Relaxed structures: Fm-3m Li2O(111) on P63/mmc MoSe2(0001)

1 cell of Li2O(111) on 1 of MoSe2(0001), with [1-10] along [11-20]; the film is strained by +2.5% and +2.5% in the plane and −1.0% along its normal. The learned potential PET-MAD placed the film on the substrate, for up to three pairs of terminations. DFT then relaxed up to 6 Å on each side of the interface, with the rest of the substrate held and the rest of the film rigid, and the same atoms of each slab alone.

The strained slab of Fm-3m Li2O(111) alone (14 Li and 7 O atoms), relaxed in r2SCAN+rVV10:
21
Lattice="3.31 0 0 -1.655 2.8665 0 0 0 30.24" pbc="T T F"
Li 1.604 0.973 6.703
O 3.259 0.017 7.307
Li -0.051 1.929 7.963
Li 3.259 0.017 9.266
O -0.051 1.929 9.913
Li 1.604 0.973 10.561
Li -0.051 1.929 11.859
O 1.604 0.973 12.511
Li 3.259 0.018 13.163
Li 1.604 0.973 14.467
O 3.259 0.018 15.119
Li -0.051 1.929 15.772
Li 3.259 0.018 17.076
O -0.051 1.929 17.728
Li 1.604 0.973 18.38
Li -0.05 1.927 19.673
O 1.608 0.974 20.314
Li 3.259 0.015 20.959
Li 1.608 0.974 22.256
O 3.26 0.016 22.905
Li -0.05 1.926 23.514
